Relaxed structures: P21/c HfO2(11-1) on P-4m2 HgCdTe2(001) [zincblende (100)]

2 cells of HfO2(11-1) on 4 of HgCdTe2(001), with [101] along [110]; the film is strained by +0.5% and −3.0% in the plane and +1.2% along its normal. The learned potential PET-MAD placed the film on the substrate, for up to three pairs of terminations. DFT then relaxed up to 6 Å on each side of the interface, with the rest of the substrate held and the rest of the film rigid, and the same atoms of each slab alone.

The strained slab of P21/c HfO2(11-1) alone (48 Hf and 96 O atoms), relaxed in r2SCAN+rVV10:
144
Lattice="4.6089 4.6089 0 -9.2178 9.2178 0 0 0 32" pbc="T T F"
O 1.858 5.304 6.797
O -5.055 7.608 6.797
O -1.334 3.344 7.223
O -3.638 10.258 7.223
O 2.236 2.433 7.345
O -4.677 4.738 7.344
Hf 0.676 4.019 7.684
O -0.67 5.69 7.671
Hf -6.237 6.323 7.684
O -7.584 7.994 7.671
O 4.133 4.612 8.049
Hf -2.581 4.851 7.975
O -2.78 6.916 8.049
Hf -4.885 11.764 7.975
Hf 2.807 6.197 8.265
Hf -0.822 7.632 8.272
Hf -4.106 8.502 8.265
Hf -7.735 9.936 8.272
O 1.202 7.596 8.764
O -5.711 9.9 8.764
O 0.219 2.265 8.984
O -2.085 9.179 8.984
O 1.503 4.802 9.322
O -5.41 7.106 9.322
O -2.162 4.813 9.947
O -4.467 11.726 9.947
O -0.81 7.251 10.335
O -7.724 9.555 10.335
O -1.789 1.929 10.584
O -4.093 8.842 10.584
Hf 1.191 7.949 10.882
Hf -5.722 10.254 10.882
O 2.22 2.666 10.977
O -4.693 4.971 10.977
Hf 0.23 1.97 11.134
Hf -2.074 8.883 11.134
Hf 1.993 4.669 11.312
Hf -4.92 6.973 11.312
O 0.018 3.958 11.501
O -2.286 10.872 11.501
Hf -1.219 5.584 11.609
Hf -3.524 12.497 11.609
O 4.03 4.675 11.889
O -2.884 6.98 11.889
O 0.755 6.287 12.126
O -6.159 8.591 12.126
O -2.509 4.181 12.494
O -4.814 11.094 12.494
O 0.7 1.821 13.156
O -1.605 8.734 13.156
O 2.028 4.317 13.528
O -4.886 6.621 13.528
O -1.22 5.915 13.756
O -8.134 8.219 13.756
Hf 4.022 5.011 14.05
Hf -2.892 7.315 14.05
O -1.842 2.027 14.171
O -4.146 8.941 14.171
Hf 0.811 5.914 14.334
Hf -6.102 8.218 14.334
Hf -2.074 4.032 14.493
Hf -4.378 10.945 14.493
O 0.581 7.919 14.658
O -6.333 10.223 14.658
Hf 1.632 2.631 14.776
Hf -0.673 9.544 14.776
O -0.039 4.029 15.071
O -2.344 10.942 15.071
O -3.289 5.63 15.299
O -5.594 12.543 15.299
O 0.343 1.211 15.671
O -1.961 8.125 15.671
O 1.248 5.765 16.333
O -5.666 8.069 16.333
O -2.033 3.652 16.706
O -4.337 10.566 16.706
O 1.632 2.946 16.933
O -0.672 9.859 16.933
Hf -0.039 4.346 17.227
Hf -2.343 11.259 17.227
O -1.293 5.971 17.348
O -8.207 8.276 17.348
Hf -3.249 5.249 17.511
Hf -5.554 12.162 17.511
Hf 0.779 1.063 17.67
Hf -1.526 7.976 17.67
O 3.433 4.949 17.835
O -3.48 7.254 17.835
Hf 2.18 6.575 17.953
Hf -4.733 8.88 17.953
O 0.509 7.973 18.248
O -6.404 10.277 18.248
O -0.436 2.661 18.476
O -2.741 9.574 18.476
O 0.892 5.156 18.848
O -6.022 7.46 18.848
O -2.813 5.1 19.511
O -5.117 12.013 19.511
O -1.485 7.596 19.883
O -8.398 9.901 19.883
O 2.168 6.905 20.113
O -4.745 9.21 20.113
Hf 0.504 8.3 20.393
Hf -6.41 10.604 20.393
O 1.568 3.009 20.517
O -0.736 9.923 20.517
Hf -0.405 2.3 20.696
Hf -2.71 9.214 20.696
Hf 1.353 5.007 20.873
Hf -5.56 7.311 20.873
O -0.629 4.309 21.018
O -2.933 11.223 21.018
Hf -1.909 5.936 21.131
Hf -4.214 12.849 21.131
O 3.373 5.043 21.436
O -3.541 7.347 21.436
O 0.096 6.637 21.674
O -6.818 8.941 21.674
O -3.155 4.459 22.063
O -5.459 11.372 22.063
O 0.064 2.184 22.694
O -2.241 9.098 22.694
O 1.363 4.711 23.028
O -5.55 7.015 23.028
O -1.919 6.296 23.247
O -4.224 13.21 23.247
Hf 3.378 5.38 23.74
Hf 0.103 6.246 23.74
Hf -3.535 7.685 23.74
Hf -6.81 8.551 23.74
Hf -2.745 4.428 24.034
O 2.06 6.966 23.99
O -4.854 9.27 23.99
Hf -5.05 11.341 24.034
Hf 0.907 2.943 24.331
O -0.049 8.194 24.343
Hf -1.398 9.856 24.331
O -6.962 10.498 24.343
O -0.655 4.542 24.678
O -2.96 11.455 24.678
O 2.915 3.625 24.786
O -3.998 5.929 24.786
O -0.263 1.655 25.219
O -2.567 8.569 25.219
